Relaxed structures: In0.5Ga0.5P/GaAs on AlP0.75Sb0.25(001)

Each layer is strained to the substrate's lattice, and an alloy is one quasirandom cell.

Bulk GaAs, strained in its (001) plane (GaAs), relaxed in r2SCAN+rVV10:
{"group": "I-4m2", "cell": {"a": 3.987, "c": 5.662}, "sites": [["As", "2d", 0, 0.5, 0.75], ["Ga", "2a", 0, 0, 0]]}

A superlattice of the two layers (24 As, 36 Ga, 12 In and 24 P atoms), relaxed in r2SCAN:
96
Lattice="7.9748 0 0 0 7.9748 0 0 0 34.019" pbc="T T T"
Ga 4.001 4.006 0.627
Ga 7.953 4.01 0.629
Ga 4.007 7.955 0.653
In 7.953 7.961 0.692
P 1.992 3.991 1.9
P 2.114 0.004 2.034
P 5.973 4.071 1.982
P 5.858 7.882 2.116
In 2.041 2.042 3.504
In 5.941 2.031 3.502
In 2.03 5.941 3.501
Ga 5.936 5.935 3.461
P 7.853 5.975 4.834
P 0.003 1.988 4.968
P 4.103 5.869 4.962
P 3.992 2.107 5.097
Ga 4.031 4.03 6.446
In 7.938 4.025 6.435
In 4.025 7.937 6.441
In 7.929 7.927 6.438
P 2.103 4.097 7.802
P 5.876 3.992 7.92
P 1.991 7.862 7.922
P 5.977 0.004 8.039
In 2.031 2.029 9.276
Ga 5.941 2.034 9.294
Ga 2.035 5.939 9.267
Ga 5.949 5.948 9.279
P 0.003 5.868 10.526
P 7.867 2.112 10.639
P 3.994 5.974 10.648
P 4.095 1.994 10.761
Ga 4.021 4.022 12.025
Ga 7.935 4.031 12.002
Ga 4.031 7.934 12.025
In 7.941 7.94 11.978
P 2.088 0 13.34
P 1.986 3.994 13.263
P 5.982 4.104 13.393
P 5.897 7.859 13.469
In 2.011 2.018 14.832
In 5.966 2.013 14.836
In 2.008 5.962 14.841
Ga 5.964 5.963 14.875
P 4.075 5.961 16.312
P 7.885 5.978 16.278
P 0.001 1.995 16.356
P 3.988 2.008 16.391
Ga 7.955 4.003 17.631
Ga 4.005 7.957 17.637
Ga 7.955 7.958 17.624
Ga 4.006 4.003 17.665
As 1.985 4.008 19.042
As 1.989 7.951 19.03
As 5.989 3.989 19.081
As 5.983 7.972 19.069
Ga 1.991 1.991 20.435
Ga 5.984 1.991 20.479
Ga 1.99 5.982 20.474
Ga 5.984 5.983 20.484
As 0.01 1.991 21.878
As 3.977 1.992 21.873
As 0.002 5.982 21.893
As 3.984 5.981 21.888
Ga 0.003 0.003 23.298
Ga 3.984 0.002 23.297
Ga 0.003 3.984 23.298
Ga 3.984 3.984 23.296
As 1.992 0 24.713
As 5.982 0.002 24.708
As 1.993 3.987 24.716
As 5.981 3.985 24.712
Ga 1.991 1.991 26.127
Ga 5.983 1.991 26.127
Ga 1.991 5.983 26.128
Ga 5.983 5.983 26.127
As 0.001 1.992 27.546
As 3.987 1.986 27.533
As 3.985 5.989 27.539
As 0.002 5.982 27.551
Ga 3.985 3.984 28.931
Ga 0.003 0.003 28.969
Ga 3.984 0.003 28.965
Ga 0.003 3.984 28.965
As 1.995 0.011 30.394
As 5.979 0.003 30.379
As 2.013 3.978 30.366
As 5.962 3.985 30.35
Ga 2.012 2.008 31.822
Ga 5.965 2.007 31.783
Ga 2.01 5.969 31.779
Ga 5.965 5.969 31.772
As 7.972 5.909 33.143
As 7.955 2.074 33.181
As 3.991 5.986 33.214
As 4.011 1.988 33.253
